Relaxed structures from a DFT study of the reaction InCH3(g) → InCH3* (adsorption of a growth species) on clean GaN(11-20)

They can include metastable forms and reference structures, such as a clean host or a free molecule. Learned potentials proposed many of the starting structures, and made any amorphous part.

A slab (CGa40H19InN40), relaxed in r2SCAN+rVV10 with the first 32 atoms held:
101
Lattice="11.0051 0 0 0 10.3482 0 0 0 22.5" pbc="T T F"
H 3.844 2.071 6
H 9.347 2.071 6
H 1.658 4.658 6
H 7.161 4.658 6
H 3.844 7.245 6
H 9.347 7.245 6
H 1.658 9.832 6
H 7.161 9.832 6
H 1.394 2.281 6.458
H 6.897 2.281 6.458
H 4.109 4.868 6.458
H 9.611 4.868 6.458
H 1.394 7.455 6.458
H 6.897 7.455 6.458
H 4.109 10.042 6.458
H 9.611 10.042 6.458
Ga 0.917 0 7.284
Ga 6.42 0 7.284
N 0.917 1.949 7.284
N 6.42 1.949 7.284
Ga 4.585 2.587 7.284
Ga 10.088 2.587 7.284
N 4.585 4.536 7.284
N 10.088 4.536 7.284
Ga 0.917 5.174 7.284
Ga 6.42 5.174 7.284
N 0.917 7.123 7.284
N 6.42 7.123 7.284
Ga 4.585 7.761 7.284
Ga 10.088 7.761 7.284
N 4.585 9.71 7.284
N 10.088 9.71 7.284
Ga 3.646 0.028 8.869
Ga 9.15 0.036 8.869
N 3.685 1.973 8.887
N 9.195 1.98 8.901
Ga 1.852 2.611 8.871
Ga 7.363 2.612 8.872
N 1.817 4.558 8.887
N 7.314 4.56 8.898
Ga 3.647 5.201 8.868
Ga 9.147 5.196 8.868
N 3.686 7.146 8.89
N 9.188 7.142 8.89
Ga 1.856 7.79 8.869
Ga 7.359 7.788 8.869
N 1.816 9.733 8.889
N 7.32 9.734 8.891
N 0.933 1.974 10.449
Ga 0.905 5.204 10.446
Ga 0.902 0.028 10.457
Ga 6.408 0.031 10.458
N 6.434 1.982 10.457
Ga 4.593 2.616 10.456
Ga 10.1 2.6 10.506
N 4.563 4.568 10.46
N 10.076 4.559 10.455
Ga 6.399 5.204 10.47
N 0.932 7.154 10.456
N 6.436 7.154 10.457
Ga 4.598 7.792 10.456
Ga 10.099 7.796 10.452
N 4.57 9.742 10.455
N 10.068 9.741 10.454
Ga 3.646 0.031 12.091
Ga 9.156 0.041 12.097
N 3.657 1.973 12.056
N 9.182 1.981 12.099
Ga 1.817 2.6 12.104
Ga 7.364 2.599 12.095
N 1.819 4.549 12.056
N 7.331 4.557 12.089
Ga 3.641 5.196 12.096
Ga 9.157 5.183 12.051
N 3.667 7.142 12.066
N 9.169 7.13 12.063
Ga 1.852 7.781 12.098
Ga 7.351 7.786 12.096
N 1.836 9.722 12.062
N 7.336 9.733 12.072
Ga 0.76 0.167 13.441
Ga 6.235 0.156 13.439
Ga 4.743 2.736 13.429
Ga 0.737 5.297 13.42
Ga 4.757 7.923 13.433
Ga 10.285 7.909 13.412
Ga 6.222 5.318 13.5
N 0.922 1.973 13.632
N 4.545 4.546 13.65
N 0.931 7.105 13.648
N 6.421 7.144 13.64
N 4.564 9.732 13.647
N 10.099 9.706 13.622
N 6.419 1.972 13.65
N 10.058 4.531 13.659
Ga 10.125 2.554 13.767
In 8.497 4.661 15.231
H 9.52 0.932 15.524
C 9.285 2.002 15.505
H 8.198 2.062 15.608
H 9.775 2.443 16.381
